Relaxed surfaces of WZn8Ge15Be8N32 (P-4)

Miller indices refer to the conventional cell with roughly a = 8.8 Å, c = 8.8 Å. A slab's termination, or an adsorbate's site, needn't be the most stable one. Unless it was free, the lattice is the bulk crystal's, which may come from another functional.

A (112) slab (24 Be, 45 Ge, 96 N, 3 W and 24 Zn atoms), relaxed in r2SCAN with the first 80 atoms held:
192
Lattice="12.3037 0 0 0 15.0891 0 0 0 25.4445" pbc="T T F"
N 0.043 0.676 10.942
N 12.256 8.059 10.931
N 3.114 8.23 10.943
N 9.276 8.233 10.945
N 3 0.569 11.05
N 9.204 0.551 11.048
N 6.194 0.717 10.952
Zn 9.228 2.539 11.044
N 6.109 8.095 11.048
Zn 6.152 10.101 11.039
Ge 12.301 2.534 11.076
Zn 3.076 2.559 11.072
Ge 6.154 2.57 11.05
Zn 0 10.073 11.059
Ge 3.076 10.092 11.056
Ge 9.228 10.095 11.06
Be 1.548 5.027 11.925
Ge 10.742 5.021 11.92
Be 7.69 5.073 11.944
Ge 1.533 12.607 11.943
Be 10.773 12.612 11.949
N 1.453 3.242 11.995
N 4.699 3.204 12.022
N 10.838 3.154 12.042
N 7.618 3.278 11.955
Ge 4.613 5.075 11.952
N 1.625 10.731 12.04
N 7.775 10.74 12.036
N 4.527 10.809 11.984
N 10.68 10.803 11.992
Be 4.595 12.628 11.989
Ge 7.711 12.621 12.002
N 0.048 5.628 12.657
N 6.195 5.726 12.73
N 3.099 13.27 12.73
N 9.304 13.267 12.747
Zn 0 0.041 12.839
Ge 3.054 0.039 12.833
Zn 6.152 0.041 12.839
Ge 9.25 0.035 12.835
N 3.028 5.584 12.826
N 9.189 5.583 12.823
W 0 7.585 12.839
Zn 3.059 7.592 12.848
Ge 6.152 7.585 12.839
Zn 9.245 7.591 12.848
N 12.26 13.129 12.814
N 6.11 13.125 12.856
N 4.508 0.739 13.75
Be 4.604 2.549 13.683
Ge 7.713 2.547 13.677
Ge 1.539 2.559 13.738
Be 10.766 2.552 13.733
Ge 4.619 10.1 13.723
Be 7.682 10.104 13.73
N 1.617 0.688 13.825
N 7.796 0.67 13.798
N 10.687 0.758 13.775
N 4.699 8.225 13.814
N 7.605 8.295 13.764
Be 1.557 10.136 13.759
Ge 10.745 10.151 13.756
N 10.813 8.288 13.911
N 1.491 8.366 13.856
N 6.104 3.043 14.493
N 3.124 3.217 14.506
N 9.266 3.214 14.505
N 6.195 10.749 14.503
N 0.042 10.79 14.513
N 12.261 3.079 14.609
Zn 0 5.085 14.601
Ge 3.076 5.079 14.622
Zn 6.151 5.057 14.621
Ge 9.228 5.076 14.617
N 3.053 10.624 14.609
N 9.152 10.641 14.611
Ge 0.002 12.643 14.611
Zn 3.076 12.612 14.606
Ge 6.15 12.607 14.637
Zn 9.228 12.632 14.633
N 1.476 11.296 5.11
N 1.524 10.831 6.099
Ge 6.257 7.853 7.183
Ge 3.024 0.302 7.326
Ge 0.151 7.502 7.389
N 2.314 5.66 7.636
N 8.337 5.936 7.64
N 6.151 13.261 7.636
N 7.114 5.902 7.694
Zn 3.121 7.361 7.69
Zn 9.269 7.736 7.656
Zn 6.149 0.076 7.755
Zn 0.047 14.81 7.926
Ge 9.206 14.771 7.875
Ge 1.494 2.585 8.046
Ge 7.616 2.579 8.036
Ge 4.472 9.994 7.969
Ge 10.776 10.14 8.057
N 4.765 8.089 8.434
N 7.82 0.685 8.515
N 10.686 0.716 8.467
N 4.499 0.831 8.451
N 10.94 8.127 8.457
N 1.478 8.382 8.474
N 7.627 8.368 8.513
N 1.66 0.574 8.552
Be 10.723 2.409 8.758
Be 4.544 2.503 8.8
Be 1.472 10.017 8.764
Be 7.679 9.979 8.783
N 9.268 3.191 9.084
N 6.192 10.695 9.074
N 0.04 10.793 9.134
Ge 0.017 12.683 9.123
N 12.212 3.049 9.245
N 3.093 3.193 9.15
Ge 2.994 5.049 9.202
N 3.005 10.599 9.24
W 6.162 12.571 9.237
N 6.07 3.066 9.257
Zn 0.089 5.018 9.284
Zn 6.132 5.038 9.29
Ge 9.17 5.002 9.317
N 9.155 10.628 9.255
Zn 9.264 12.571 9.311
Zn 3.048 12.505 9.481
N 10.684 5.752 10.138
Ge 1.604 7.527 10.114
Be 4.65 7.539 10.104
Be 10.737 7.569 10.072
Be 1.571 0.031 10.173
Ge 4.568 0.107 10.188
Be 7.705 0.108 10.208
N 4.509 5.76 10.178
Ge 7.679 7.56 10.207
N 1.463 13.321 10.221
N 7.621 13.357 10.236
Ge 10.786 15.078 10.246
N 7.772 5.684 10.341
N 10.853 13.22 10.282
N 4.677 13.308 10.251
N 1.609 5.685 10.366
Be 4.247 7.575 15.35
N 1.411 13.426 15.426
Be 1.464 0.04 15.522
Ge 4.594 0.048 15.498
N 4.501 5.883 15.536
N 4.722 13.318 15.477
Be 7.679 15.08 15.528
Ge 10.814 0.122 15.57
N 1.638 5.766 15.618
N 7.773 5.775 15.584
N 10.696 5.786 15.55
Ge 7.77 7.697 15.585
N 10.87 13.341 15.559
N 7.574 13.358 15.554
Be 10.783 7.517 15.922
Ge 1.492 7.664 15.89
N 9.133 0.596 16.201
N 6.171 0.734 16.245
N 0.062 0.699 16.305
N 3.137 8.328 16.34
W 6.089 2.592 16.411
N 9.311 8.26 16.358
N 3.021 0.134 16.538
Ge 0.005 2.525 16.464
Zn 9.191 2.497 16.545
N 12.215 8.101 16.512
Ge 9.254 10.103 16.5
Ge 3.103 10.218 16.504
Zn 6.069 10.524 16.627
Be 1.506 4.668 16.749
Zn 12.265 10.055 16.729
Be 10.687 12.394 16.822
Zn 2.923 2.137 16.977
Be 4.303 12.758 16.962
N 4.556 3.347 17.065
N 7.507 3.455 17.138
Be 7.867 5.033 17.07
Ge 1.856 12.772 17.084
N 7.782 10.874 17.25
N 1.437 3.273 17.289
N 10.839 3.255 17.276
Ge 10.321 4.959 17.281
Ge 4.616 5.241 17.345
N 1.593 11.012 17.273
N 10.643 10.962 17.259
N 4.426 11.176 17.252
Ge 8.159 12.67 17.291
N 3.167 14.024 17.488
N 7.589 6.048 18.527
N 7.52 6.599 19.472
